Relaxed surfaces of Mn3WO6 (R-3)

Miller indices refer to the conventional cell with roughly a = 8.9 Å, c = 10.4 Å. A slab's termination, or an adsorbate's site, needn't be the most stable one. Unless it was free, the lattice is the bulk crystal's, which may come from another functional.

A (11-20) slab (36 Mn, 72 O and 12 W atoms), relaxed in r2SCAN with the first 44 atoms held:
120
Lattice="6.163 0 0 0.7214 17.1555 0 0 0 27.941" pbc="T T F"
O 5.809 5.348 11.717
O 6.169 13.926 11.717
O 2.651 0.982 11.797
O 3.012 9.56 11.797
Mn 4.697 1.651 12.4
Mn 1.66 2.673 12.399
Mn 5.057 10.229 12.4
Mn 2.021 11.251 12.399
O 3.706 3.342 13.002
O 4.067 11.92 13.002
O 0.909 7.554 13.082
O 1.269 16.132 13.082
Mn 3.038 7.786 13.251
Mn 3.399 16.364 13.251
O 0.412 1.686 13.728
O 3.759 5.915 13.657
O 0.773 10.264 13.728
O 4.12 14.492 13.657
Mn 6.043 5.65 13.764
Mn 6.404 14.227 13.764
O 4.366 0.216 13.961
O 1.456 4.359 13.97
O 4.727 8.793 13.961
O 1.817 12.937 13.97
W 0.009 0.024 14.613
W 3.271 4.313 14.613
W 0.37 8.601 14.613
W 3.631 12.89 14.613
O 5.086 4.266 15.256
O 2.175 8.409 15.266
O 5.446 12.844 15.256
O 2.536 16.987 15.266
Mn 0.499 2.976 15.462
O 6.129 6.939 15.498
Mn 0.859 11.553 15.462
O 6.49 15.517 15.498
O 2.782 2.71 15.569
O 3.143 11.288 15.569
Mn 3.504 0.839 15.975
Mn 3.864 9.417 15.975
O 5.633 1.071 16.144
O 5.994 9.649 16.144
O 2.836 5.283 16.224
O 3.196 13.861 16.224
O 3.142 4.934 7.499
O 3.503 13.512 7.499
Mn 4.791 5.764 8.188
Mn 5.151 14.342 8.188
Mn 2.119 6.35 8.272
Mn 2.48 14.927 8.272
O 0.648 3.18 8.709
Mn 2.834 3.386 8.726
O 3.782 7.463 8.67
O 1.009 11.757 8.709
Mn 3.195 11.964 8.726
O 4.143 16.041 8.67
O 3.66 1.609 9.169
O 0.421 5.951 9.153
O 4.02 10.187 9.169
O 0.781 14.528 9.153
Mn 5.75 1.373 9.374
Mn 6.111 9.951 9.374
O 1.24 0.268 9.504
O 1.601 8.846 9.504
O 4.494 4.371 9.735
O 4.855 12.949 9.735
W 3.001 0.064 10.11
W 3.362 8.642 10.11
W 6.337 4.187 10.214
W 6.698 12.764 10.214
O 1.966 4.184 10.827
O 5.21 8.538 10.798
O 2.326 12.761 10.827
O 5.571 17.116 10.798
Mn 0.593 7.226 11.04
Mn 0.954 15.804 11.04
O 2.821 7.028 11.11
O 3.182 15.606 11.11
O 6.001 2.588 11.151
O 6.361 11.166 11.151
Mn 3.66 5.18 11.57
Mn 4.02 13.758 11.57
Mn 1.741 6.84 16.727
Mn 2.102 15.418 16.727
Mn 4.987 5.831 16.851
Mn 5.347 14.409 16.851
O 3.746 7.568 17.409
O 4.107 16.146 17.409
O 0.731 3.38 17.57
O 1.092 11.958 17.57
Mn 2.849 3.528 17.726
Mn 3.209 12.105 17.726
O 3.609 1.625 18.13
O 0.549 6.128 18.136
O 3.97 10.202 18.13
O 0.909 14.706 18.136
Mn 5.827 1.553 18.291
Mn 6.187 10.131 18.291
O 4.535 4.591 18.383
O 4.896 13.169 18.383
O 1.313 0.473 18.827
O 1.673 9.05 18.827
W 3.482 8.521 18.925
W 3.843 17.099 18.925
W 0.26 4.33 19.265
W 0.621 12.908 19.265
O 2.032 4.359 19.752
Mn 0.632 7.324 19.818
O 5.114 8.496 19.751
O 2.392 12.937 19.752
Mn 0.992 15.902 19.818
O 5.475 17.074 19.751
O 5.84 2.817 19.97
O 6.201 11.395 19.97
Mn 3.732 5.418 20.109
O 2.781 7.189 20.089
Mn 4.092 13.995 20.109
O 3.142 15.766 20.089
O 5.75 5.572 20.517
O 6.11 14.149 20.517

A (11-20) slab (36 Mn, 72 O and 12 W atoms), relaxed in r2SCAN:
120
Lattice="6.163 0 0 0.7214 17.1555 0 0 0 28.0211" pbc="T T F"
Mn 5.027 6.194 7.91
O 3.742 7.531 7.891
Mn 5.389 14.773 7.91
O 4.102 16.109 7.891
O 0.798 3.163 8.152
O 1.158 11.741 8.152
Mn 2.828 3.292 8.531
Mn 3.189 11.87 8.531
O 3.735 1.575 8.574
O 4.096 10.153 8.574
O 0.605 5.884 8.711
O 0.966 14.462 8.711
Mn 5.767 1.382 8.806
Mn 6.128 9.959 8.806
O 4.508 4.458 8.851
O 4.869 13.036 8.851
O 1.27 0.319 8.971
O 1.631 8.897 8.971
W 3.377 8.531 9.393
W 3.737 17.109 9.393
W 0.221 4.228 9.605
W 0.581 12.806 9.604
O 5.237 8.404 10.087
O 5.598 16.982 10.086
O 1.986 4.066 10.342
O 2.346 12.644 10.342
Mn 0.705 7.24 10.407
Mn 1.065 15.818 10.407
O 5.85 2.637 10.504
O 2.892 6.987 10.47
O 6.211 11.215 10.504
O 3.252 15.565 10.47
Mn 3.681 5.151 10.991
Mn 4.042 13.729 10.991
O 5.786 5.323 11.095
O 6.147 13.9 11.096
O 2.734 0.948 11.166
O 3.095 9.525 11.166
Mn 4.641 1.585 11.789
Mn 5.002 10.163 11.789
Mn 1.721 2.573 11.856
Mn 2.082 11.151 11.856
O 3.709 3.327 12.419
O 4.07 11.905 12.419
O 0.892 7.553 12.468
O 1.253 16.131 12.468
Mn 3.036 7.821 12.583
Mn 3.397 16.399 12.583
O 3.73 5.92 13.027
O 4.09 14.497 13.027
O 0.403 1.685 13.125
Mn 6.063 5.646 13.147
O 0.764 10.262 13.125
Mn 6.423 14.224 13.148
O 4.363 0.202 13.385
O 1.452 4.334 13.384
O 4.724 8.779 13.384
O 1.813 12.912 13.384
W 0.009 0.024 14.011
W 3.271 4.313 14.011
W 0.37 8.601 14.01
W 3.631 12.89 14.011
O 5.09 4.291 14.637
O 2.179 8.424 14.636
O 5.45 12.868 14.637
O 2.539 17.001 14.637
Mn 0.479 2.979 14.874
O 6.138 6.94 14.896
Mn 0.839 11.556 14.874
O 6.499 15.518 14.896
O 2.812 2.706 14.994
O 3.173 11.283 14.994
Mn 3.505 0.804 15.439
Mn 3.866 9.382 15.438
O 5.649 1.072 15.553
O 2.833 5.298 15.602
O 6.01 9.65 15.553
O 3.193 13.876 15.602
Mn 4.821 6.052 16.165
Mn 1.9 7.04 16.232
Mn 5.181 14.63 16.165
Mn 2.261 15.618 16.232
O 0.756 3.302 16.926
O 3.807 7.678 16.855
O 1.116 11.88 16.926
O 4.168 16.255 16.855
Mn 2.86 3.474 17.03
Mn 3.221 12.052 17.03
O 0.692 5.988 17.517
O 1.052 14.566 17.517
Mn 5.837 1.385 17.614
O 3.65 1.638 17.552
Mn 6.198 9.963 17.614
O 4.011 10.216 17.551
O 4.556 4.559 17.679
O 4.917 13.137 17.679
O 1.304 0.221 17.934
O 1.665 8.799 17.935
W 6.321 4.397 18.417
W 6.682 12.975 18.417
W 3.165 0.094 18.628
W 3.526 8.672 18.628
O 5.271 8.306 19.05
O 5.632 16.884 19.05
O 2.034 4.167 19.17
Mn 0.774 7.244 19.215
O 2.394 12.744 19.17
Mn 1.135 15.821 19.215
O 5.936 2.741 19.311
O 6.297 11.319 19.31
O 2.807 7.05 19.448
O 3.167 15.628 19.447
Mn 3.713 5.333 19.49
Mn 4.074 13.91 19.49
O 5.744 5.462 19.869
O 6.105 14.04 19.869
O 2.8 1.094 20.13
Mn 1.514 2.431 20.112
O 3.161 9.672 20.13
Mn 1.874 11.008 20.111

A (01-12) slab (36 Mn, 72 O and 12 W atoms), relaxed in r2SCAN:
120
Lattice="8.8359 0 0 -0.0077 12.35 0 0 0 26.6686" pbc="T T F"
O 7.689 0.277 7.477
O 3.386 2.943 7.503
O 7.685 6.452 7.477
O 3.382 9.118 7.503
Mn 6.673 1.943 7.748
Mn 6.67 8.118 7.748
Mn 3.498 0.935 7.892
O 6.021 3.803 7.944
Mn 3.494 7.11 7.892
O 6.017 9.978 7.944
O 1.514 0.994 7.959
O 1.51 7.169 7.959
Mn 1.463 3.022 8.456
Mn 1.46 9.197 8.456
O 3.822 5.376 8.772
O 3.818 11.551 8.773
W 0.008 0.36 8.871
W 4.452 3.653 8.905
W 0.004 6.535 8.871
W 4.448 9.828 8.905
O 8.302 2.301 8.977
O 0.673 4.793 9.002
O 8.298 8.476 8.977
O 0.669 10.968 9.002
O 5.076 1.646 9.071
O 5.072 7.821 9.07
Mn 7.517 3.948 9.903
Mn 7.513 10.123 9.903
O 2.863 3.166 10.039
O 2.859 9.341 10.039
O 7.388 6.035 10.131
O 7.384 12.211 10.131
Mn 5.373 0.167 10.423
Mn 5.37 6.342 10.423
O 5.383 4.024 10.548
O 5.379 10.199 10.548
O 0.943 0.737 10.654
Mn 2.155 5.163 10.736
O 0.939 6.912 10.654
Mn 2.151 11.338 10.736
O 3.612 0.182 11.623
O 3.608 6.357 11.623
Mn 2.234 2.051 11.658
Mn 2.23 8.226 11.658
O 7.835 3.208 11.755
O 7.832 9.383 11.755
Mn 8.076 0.845 11.964
Mn 8.072 7.02 11.964
O 1.59 4.092 12.338
O 1.586 10.267 12.339
O 5.992 1.116 12.351
O 5.989 7.291 12.351
Mn 5.759 3.266 12.466
Mn 5.755 9.441 12.466
O 3.778 2.371 13.151
O 3.774 8.546 13.151
W 4.428 0.562 13.334
O 0.643 1.828 13.331
W 0.008 3.649 13.334
O 8.209 5.47 13.338
W 4.424 6.737 13.334
O 0.639 8.003 13.331
W 0.004 9.824 13.334
O 8.205 11.645 13.338
O 5.074 4.928 13.518
O 5.071 11.103 13.518
Mn 3.093 4.033 14.202
Mn 3.089 10.208 14.202
O 2.863 0.008 14.318
O 7.263 3.207 14.33
O 2.86 6.183 14.318
O 7.259 9.382 14.33
Mn 0.78 0.278 14.705
Mn 0.776 6.453 14.705
O 1.017 4.091 14.913
O 1.013 10.265 14.913
O 5.244 0.941 15.046
Mn 6.618 5.247 15.01
O 5.24 7.116 15.046
Mn 6.614 11.422 15.01
Mn 6.697 2.136 15.933
Mn 6.693 8.311 15.933
O 7.913 0.387 16.015
O 7.909 6.562 16.015
O 3.469 3.274 16.12
O 3.465 9.449 16.12
Mn 3.482 0.956 16.246
Mn 3.479 7.131 16.245
O 1.464 1.263 16.537
O 1.46 7.438 16.537
O 5.989 4.133 16.629
O 5.986 10.308 16.629
Mn 1.335 3.35 16.765
Mn 1.332 9.525 16.765
O 3.776 5.653 17.598
O 3.772 11.828 17.598
O 8.179 2.506 17.667
O 0.55 4.997 17.691
O 8.175 8.681 17.666
O 0.546 11.172 17.691
W 0.012 0.764 17.798
W 4.4 3.646 17.764
W 0.009 6.939 17.798
W 4.397 9.821 17.764
O 5.03 1.923 17.896
O 5.026 8.098 17.896
Mn 7.389 4.276 18.213
Mn 7.385 10.451 18.213
O 7.342 0.13 18.71
O 2.831 3.496 18.724
O 7.338 6.305 18.71
O 2.827 9.67 18.724
Mn 5.358 0.189 18.776
Mn 5.354 6.364 18.776
Mn 2.179 5.356 18.92
Mn 2.175 11.531 18.92
O 1.167 0.846 19.192
O 5.466 4.355 19.165
O 1.163 7.021 19.192
O 5.463 10.53 19.165

A (12-32) slab (60 Mn, 120 O and 20 W atoms), relaxed in r2SCAN:
200
Lattice="13.6205 0 0 3.132 13.6136 0 0 0 28.5554" pbc="T T F"
O 9.867 2.892 7.332
Mn 8.174 2.011 7.797
O 14.257 7.398 7.854
O 6.387 9.994 7.941
O 6.291 1.427 8.211
O 15.278 13.168 8.331
O 8.374 0.023 8.436
O 6.843 6.393 8.445
Mn 12.636 1.418 8.638
O 3.175 2.262 8.639
Mn 4.983 2.825 8.631
O 12.315 3.44 8.602
Mn 7.281 8.269 8.618
O 3.121 6.673 8.769
W 10.511 3.454 8.934
O 10.094 5.284 8.915
Mn 13.428 13.186 8.864
O 5.134 12.244 8.954
Mn 5.027 6.538 9.128
Mn 2.834 0.424 9.194
W 14.991 6.6 9.183
O 1.234 4.77 9.255
W 5.331 10.424 9.325
W 9.846 13.491 9.331
O 3.497 10.234 9.39
O 9.899 11.668 9.361
O 8.454 3.252 9.455
Mn 8.025 5.297 9.533
Mn 2.992 12.363 9.515
O 10.653 1.577 9.552
O 7.975 13.405 9.729
O 5.064 4.449 9.75
Mn 11.102 6.75 9.795
O 0.489 0.814 9.925
O 8.798 8.145 9.9
O 5.524 8.529 9.864
O 13.062 11.379 9.919
Mn 2.437 3.362 10.099
O 13.034 6.441 10.096
Mn 11.162 10.437 10.418
Mn 13.109 4.38 10.508
O 15.256 7.585 10.827
Mn 8.112 11.515 10.85
O 10.976 3.701 10.918
O 11.264 8.495 10.933
Mn 2.25 9.595 10.924
O 6.21 10.765 10.928
O 7.196 0.442 10.952
O 2.802 1.279 11.191
Mn 7.528 2.797 11.157
O 15.509 11.716 11.209
O 0.794 3.056 11.444
O 7.121 4.912 11.41
O 4.756 6.473 11.521
Mn 10.94 1.732 11.63
Mn 13.149 7.861 11.616
W 5.129 4.607 11.66
O 9.937 6.428 11.741
W 9.313 8.182 11.682
O 9.322 10.144 11.656
W 13.657 11.603 11.671
O 13.364 13.431 11.728
W 0.974 1.147 11.755
O 5.567 2.691 11.778
Mn 4.624 0.901 11.894
O 3.309 4.254 11.894
Mn 5.641 8.347 11.86
O 13.97 9.701 12.007
O 11.795 11.373 12.239
O 4.351 12.934 12.155
O 12.767 0.997 12.336
O 7.578 7.809 12.299
Mn 2.925 6.887 12.404
O 3.507 9.018 12.411
O 8.801 2.045 12.459
O 12.796 5.236 12.456
O 7.633 12.51 12.547
Mn 10.712 4.738 12.658
Mn 11.504 13.513 12.689
Mn 5.682 11.635 12.929
Mn 7.629 5.755 13.234
Mn 16.154 12.566 13.241
Mn 1.971 3.76 13.444
O 5.594 4.789 13.514
O 1.43 1.66 13.597
O 9.765 8.528 13.573
Mn 10.35 10.637 13.577
O 14.232 11.729 13.628
O 11.013 2.683 13.747
O 1.609 6.005 13.677
O 5.789 9.564 13.678
O 13.079 7.687 13.775
O 9.004 4.403 13.932
O 9.996 12.836 13.874
O 4.612 1.02 13.995
W 13.319 5.812 14.1
Mn 12.917 2.093 14.216
Mn 13.827 9.694 14.176
O 3.731 11.174 14.193
W 9.185 2.482 14.278
Mn 5.453 2.871 14.34
W 3.941 9.289 14.278
O 4.151 7.403 14.362
Mn 7.675 8.883 14.379
W 8.183 12.766 14.455
O 9.366 0.561 14.623
O 13.758 3.944 14.56
O 11.506 5.741 14.681
O 7.357 2.281 14.808
O 8.423 10.89 14.78
O 7.27 6.848 14.927
O 2.093 9.013 14.877
O 6.272 12.572 14.879
O 12.776 0.175 15.041
O 3.319 3.304 14.958
Mn 11.152 7.941 14.979
O 11.737 10.049 14.982
Mn 2.779 1.204 15.112
Mn 5.348 6.012 15.314
Mn 13.873 12.822 15.322
Mn 2.199 6.943 15.627
Mn 7.658 0.226 15.897
Mn 9.998 5.064 15.867
O 13.869 6.067 16.009
O 9.569 2.919 16.096
O 4.375 9.56 16.145
O 8.706 13.342 16.1
O 5.603 3.967 16.219
Mn 4.957 11.69 16.151
O 9.707 7.204 16.317
O 13.924 10.768 16.256
O 3.531 5.644 16.401
O 7.533 8.876 16.548
O 1.441 0.71 16.662
Mn 13.746 4.063 16.662
Mn 15.861 10.231 16.696
O 12.803 2.273 16.777
W 3.776 3.817 16.8
O 8.138 5.147 16.827
O 11.565 12.15 16.815
W 13.241 0.357 16.895
Mn 7.43 3.231 16.925
W 7.845 6.974 16.884
O 12.18 8.433 16.899
W 12.189 10.395 16.874
Mn 8.353 10.717 16.939
O 3.125 12.105 17.035
O 11.25 0.052 17.145
O 3.956 1.908 17.111
O 5.993 6.861 17.347
Mn 10.842 2.167 17.398
O 1.948 3.685 17.364
O 7.394 1.263 17.637
O 11.174 4.522 17.603
O 15.292 7.813 17.628
Mn 5.631 8.983 17.631
O 10.238 10.083 17.623
Mn 13.39 7.062 17.705
O 6.246 10.992 17.728
Mn 5.261 0.584 18.048
Mn 10.34 8.141 18.137
Mn 2.313 1.601 18.456
O 8.468 12.137 18.46
O 4.261 4.15 18.631
O 8.44 7.198 18.636
O 2.357 10.049 18.691
O 12.704 10.432 18.655
O 13.306 0.515 18.805
O 13.527 5.173 18.827
Mn 10.4 11.828 18.761
O 7.718 3.387 19.003
Mn 4.89 6.215 19.04
Mn 13.477 13.281 19.023
O 9.916 1.712 19.101
W 11.656 5.086 19.224
O 11.603 6.909 19.194
W 2.551 8.154 19.23
O 4.384 8.344 19.166
O 3.516 0.194 19.3
Mn 1.916 4.54 19.361
Mn 2.855 12.039 19.427
W 6.511 11.977 19.372
W 7.859 1.51 19.622
O 2.748 6.334 19.601
O 11.408 13.294 19.64
Mn 8.074 5.392 19.691
O 4.76 11.904 19.787
Mn 13.387 2.139 19.924
O 1.575 2.702 19.917
Mn 5.734 3.545 19.917
Mn 14.221 10.308 19.938
O 6.055 1.524 19.953
O 9.996 4.941 20.119
O 14.659 12.184 20.11
O 6.224 5.41 20.225
O 12.079 3.537 20.344
O 15.115 8.584 20.615
O 7.245 11.179 20.701
Mn 10.196 2.952 20.758
O 8.503 2.072 21.224

A (10-10) slab (60 Mn, 120 O and 20 W atoms), relaxed in r2SCAN with the first 96 atoms held:
200
Lattice="13.6291 0 0 2.117 13.455 0 0 0 29.063" pbc="T T F"
Mn 11.246 0.842 11.684
Mn 5.49 7.57 11.684
O 12.336 2.572 11.797
O 6.58 9.299 11.797
O 2.508 5.916 11.85
O 10.382 12.643 11.85
W 8.162 1.111 11.979
W 12.098 4.474 11.979
W 2.406 7.838 11.979
W 6.342 11.202 11.979
O 8.059 3.033 12.108
O 2.303 9.76 12.108
O 11.86 6.377 12.161
O 6.104 13.105 12.161
Mn 5.077 1.379 12.274
Mn 12.95 8.107 12.274
Mn 6.809 4.668 12.475
Mn 14.682 11.396 12.475
Mn 0.802 2.446 12.77
Mn 8.675 9.173 12.77
O 1.341 0.238 13.133
O 5.201 3.541 13.052
O 9.215 6.965 13.133
O 13.074 10.269 13.052
O 9.627 1.196 13.234
O 2.555 3.404 13.228
O 3.871 7.924 13.234
O 10.428 10.131 13.228
O 13.521 4.422 13.283
O 6.45 6.629 13.276
O 7.765 11.149 13.283
O 14.323 13.357 13.276
O 6.862 0.86 13.378
O 14.735 7.587 13.378
O 10.875 4.284 13.458
O 5.119 11.012 13.458
Mn 1.646 5.38 13.741
Mn 9.519 12.107 13.741
Mn 9.268 3.157 14.035
Mn 3.512 9.884 14.035
Mn 11 6.446 14.237
Mn 5.244 13.174 14.237
O 4.216 1.448 14.35
O 12.089 8.176 14.35
O 8.018 4.792 14.403
O 2.262 11.52 14.403
W 3.978 3.351 14.532
W 7.915 6.715 14.532
W 11.852 10.079 14.532
W 2.159 13.442 14.532
O 13.568 1.91 14.66
O 3.741 5.254 14.713
O 7.812 8.637 14.66
O 11.614 11.981 14.713
Mn 10.586 0.256 14.826
Mn 4.83 6.983 14.826
Mn 12.318 3.545 15.028
Mn 6.562 10.273 15.028
Mn 6.311 1.322 15.322
Mn 14.184 8.05 15.322
O 10.711 2.418 15.605
O 4.955 9.145 15.605
O 1.095 5.842 15.685
O 8.968 12.57 15.685
O 1.507 0.073 15.787
O 8.065 2.28 15.78
O 5.402 3.298 15.835
O 11.959 5.506 15.829
O 9.38 6.8 15.787
O 2.309 9.008 15.78
O 13.275 10.026 15.835
O 6.203 12.233 15.829
O 6.615 6.464 15.931
O 14.489 13.192 15.931
O 2.756 3.161 16.011
O 10.629 9.888 16.011
Mn 7.155 4.256 16.293
Mn 15.028 10.984 16.293
Mn 1.148 2.034 16.588
Mn 9.021 8.761 16.588
Mn 2.88 5.323 16.789
Mn 10.753 12.05 16.789
O 9.726 0.325 16.902
O 3.97 7.052 16.902
O 13.527 3.669 16.955
O 7.771 10.397 16.955
W 9.488 2.228 17.084
W 13.424 5.591 17.084
W 3.732 8.955 17.084
W 7.668 12.319 17.084
O 5.448 0.786 17.213
O 13.322 7.514 17.213
O 9.25 4.13 17.266
O 3.494 10.858 17.266
Mn 10.34 5.86 17.379
Mn 4.584 12.587 17.379
Mn 0.881 0.589 7.939
Mn 8.755 7.316 7.939
Mn 3.944 4.528 8.006
Mn 11.817 11.255 8.006
O 8.208 5.531 8.07
O 5.452 5.609 8.06
O 2.451 12.258 8.07
O 13.325 12.337 8.06
O 1.303 2.49 8.161
O 4.139 2.53 8.157
O 9.176 9.217 8.161
O 12.012 9.258 8.157
O 12.792 0.795 9.341
W 6.805 5.605 9.304
O 7.036 7.522 9.341
W 14.678 12.332 9.304
O 2.591 0.438 9.362
Mn 5.759 2.157 9.353
W 2.688 2.256 9.441
O 6.984 3.669 9.401
O 10.464 7.165 9.362
Mn 13.632 8.885 9.353
W 10.561 8.984 9.441
O 14.857 10.396 9.401
O 2.681 4.379 9.499
O 10.554 11.106 9.499
Mn 13.267 2.667 9.814
Mn 7.511 9.394 9.813
Mn 1.29 5.677 10.167
Mn 9.163 12.405 10.167
Mn 8.9 3.547 10.262
Mn 3.144 10.275 10.262
O 13.317 4.601 10.467
O 7.561 11.328 10.467
O 6.642 0.913 10.648
O 9.379 1.412 10.596
O 14.515 7.64 10.648
O 3.623 8.139 10.596
O 4.158 2.447 10.733
O 12.031 9.174 10.733
O 1.441 2.294 10.842
O 10.637 4.394 10.791
O 5.467 5.612 10.816
O 9.314 9.021 10.842
O 4.881 11.122 10.791
O 13.34 12.34 10.816
O 8.054 5.495 10.865
O 2.298 12.223 10.864
Mn 9.818 6.364 11.213
Mn 4.062 13.092 11.213
Mn 3.893 4.415 11.449
Mn 11.766 11.143 11.449
Mn 4.064 2.287 17.614
Mn 11.937 9.014 17.614
Mn 11.768 0.338 17.85
Mn 6.012 7.065 17.85
O 2.49 1.09 18.247
O 13.532 1.207 18.199
O 6.516 4.408 18.221
O 10.363 7.817 18.247
O 7.776 7.934 18.199
O 14.39 11.136 18.221
O 10.949 2.308 18.272
O 3.799 4.255 18.33
O 5.193 9.035 18.272
O 11.672 10.983 18.33
O 1.315 5.789 18.415
O 9.189 12.517 18.415
O 12.207 5.29 18.467
O 6.451 12.018 18.467
O 8.269 2.101 18.596
O 2.513 8.829 18.596
Mn 12.686 3.155 18.801
Mn 6.93 9.882 18.801
Mn 6.667 1.025 18.896
Mn 14.54 7.752 18.896
Mn 8.319 4.035 19.25
Mn 2.563 10.763 19.25
O 5.276 2.324 19.564
W 5.269 4.446 19.622
O 13.149 9.051 19.564
W 13.142 11.173 19.622
O 0.972 3.033 19.662
Mn 2.198 4.545 19.71
O 8.794 5.907 19.722
O 5.366 6.264 19.701
O 8.846 9.761 19.662
Mn 10.071 11.272 19.71
O 3.038 12.635 19.722
O 13.239 12.992 19.701
W 1.152 1.097 19.759
W 9.025 7.825 19.759
O 3.818 4.172 20.906
O 6.654 4.212 20.902
O 11.691 10.899 20.906
O 14.527 10.94 20.902
O 2.505 1.093 21.003
O 13.378 1.171 20.993
O 10.378 7.82 21.003
O 7.623 7.899 20.993
Mn 4.013 2.174 21.057
Mn 7.076 6.113 21.124
Mn 11.886 8.902 21.057
Mn 14.948 12.841 21.124
